Relaxed structures: In0.3125Ga0.6875Sb/In0.25Al0.75As0.4375Sb0.5625 on In0.125Al0.875Sb(001)

Each layer is strained to the substrate's lattice, and an alloy is one quasirandom cell.

Bulk In0.25Al0.75As0.4375Sb0.5625, strained in its (001) plane (12 Al, 7 As, 4 In and 9 Sb atoms), relaxed in r2SCAN+rVV10:
32
Lattice="8.7823 0 0 0 8.7823 0 0 0 11.7005" pbc="T T T"
Al 4.519 4.423 0.628
Al 4.427 8.741 0.712
Al 8.645 4.424 0.785
Al 8.777 8.743 0.873
As 2.238 8.704 2.041
Sb 2.233 4.454 2.09
As 6.534 4.479 2.103
As 6.564 8.685 2.063
Al 6.571 6.606 3.43
In 6.517 2.166 3.519
Al 2.201 6.725 3.534
In 2.28 2.064 3.624
Sb 8.73 6.634 5.039
Sb 4.432 6.712 4.976
As 4.437 2.058 5.133
Sb 8.752 2.17 5.224
In 4.414 4.335 6.462
Al 4.519 0.061 6.582
Al 8.752 4.447 6.611
Al 8.628 8.746 6.719
Sb 2.236 8.708 8.012
As 6.516 0.008 8.109
Sb 2.168 4.475 8.098
Sb 6.606 4.385 8.188
Al 6.464 6.718 9.539
Al 6.48 2.061 9.579
Al 2.334 6.616 9.642
In 2.29 2.175 9.671
As 4.436 6.618 11.009
Sb 8.759 6.626 10.975
As 4.521 2.16 11.126
Sb 8.665 2.154 11.113

A superlattice of the two layers (18 Al, 11 As, 15 Ga, 15 In and 37 Sb atoms), relaxed in r2SCAN:
96
Lattice="8.7823 0 0 0 8.7823 0 0 0 36.3847" pbc="T T T"
In 4.383 0.057 0.822
Ga 4.358 4.361 0.796
In 0.04 4.461 0.828
In 0.015 8.715 0.858
Sb 6.494 4.474 2.367
Sb 2.292 4.387 2.493
Sb 6.58 8.69 2.504
Sb 2.209 0.001 2.579
In 6.589 2.229 4.028
Ga 6.552 6.547 4.003
Ga 2.232 6.566 4.042
Ga 2.21 2.212 4.054
Sb 8.762 6.563 5.504
Sb 0.086 2.208 5.639
Sb 4.319 2.196 5.647
Sb 4.415 6.577 5.561
Ga 4.398 4.415 7.097
Ga 8.778 4.426 7.087
Ga 4.399 8.75 7.092
Ga 8.776 8.738 7.082
Sb 2.196 4.484 8.55
Sb 6.588 4.391 8.613
Sb 2.207 8.679 8.569
Sb 6.574 8.779 8.632
Ga 6.567 2.209 10.149
Ga 2.216 6.565 10.135
Ga 6.571 6.571 10.147
In 2.213 2.205 10.152
Sb 0.019 6.579 11.596
Sb 8.689 2.191 11.704
Sb 4.375 6.504 11.679
Sb 4.48 2.288 11.786
Ga 4.394 4.432 13.346
In 0.024 8.741 13.35
In 4.375 8.753 13.344
In 0.006 4.421 13.357
Sb 6.497 4.493 14.944
Sb 2.29 4.38 14.988
Sb 6.588 8.668 15
Sb 2.202 0.01 15.096
In 6.566 2.194 16.538
Ga 2.215 6.556 16.534
Ga 2.227 2.224 16.582
Ga 6.573 6.575 16.555
Sb 0 6.555 18.035
Sb 0.076 2.203 18.138
Sb 4.395 6.582 18.061
Sb 4.324 2.18 18.201
Al 4.47 4.428 19.616
Al 8.702 4.406 19.614
Al 0.018 8.742 19.587
Al 4.377 8.723 19.648
As 6.585 4.461 20.948
As 2.175 8.677 20.926
As 6.609 8.698 20.865
Sb 2.197 4.472 21.05
Al 6.611 6.613 22.254
In 6.555 2.154 22.377
In 2.248 2.044 22.504
Al 2.164 6.738 22.455
Sb 4.455 6.721 23.801
Sb 8.707 6.641 23.937
As 4.444 2.053 23.965
Sb 8.747 2.168 24.124
In 4.42 4.338 25.301
Al 4.526 0.061 25.423
Al 8.745 4.451 25.49
Al 8.619 8.748 25.6
Sb 2.24 8.707 26.857
As 6.507 0.011 26.96
Sb 2.172 4.48 26.956
Sb 6.6 4.387 27.052
Al 6.48 2.054 28.425
Al 6.464 6.732 28.387
In 2.284 2.169 28.524
Al 2.331 6.628 28.496
As 4.44 6.634 29.84
Sb 8.75 6.656 29.84
Sb 8.652 2.132 29.975
As 4.528 2.156 29.955
Al 4.531 4.428 31.119
Al 4.431 8.749 31.249
Al 8.621 4.427 31.302
Al 8.763 8.748 31.491
Sb 2.242 4.456 32.519
As 6.514 4.492 32.625
As 2.283 8.727 32.605
As 6.509 8.693 32.678
Al 6.519 6.579 34.011
Al 2.256 6.676 33.995
In 2.344 2.143 34.132
In 6.448 2.216 34.1
Sb 0.012 6.604 35.42
Sb -0.001 2.184 35.633
Sb 4.37 6.517 35.599
As 4.4 2.295 35.782
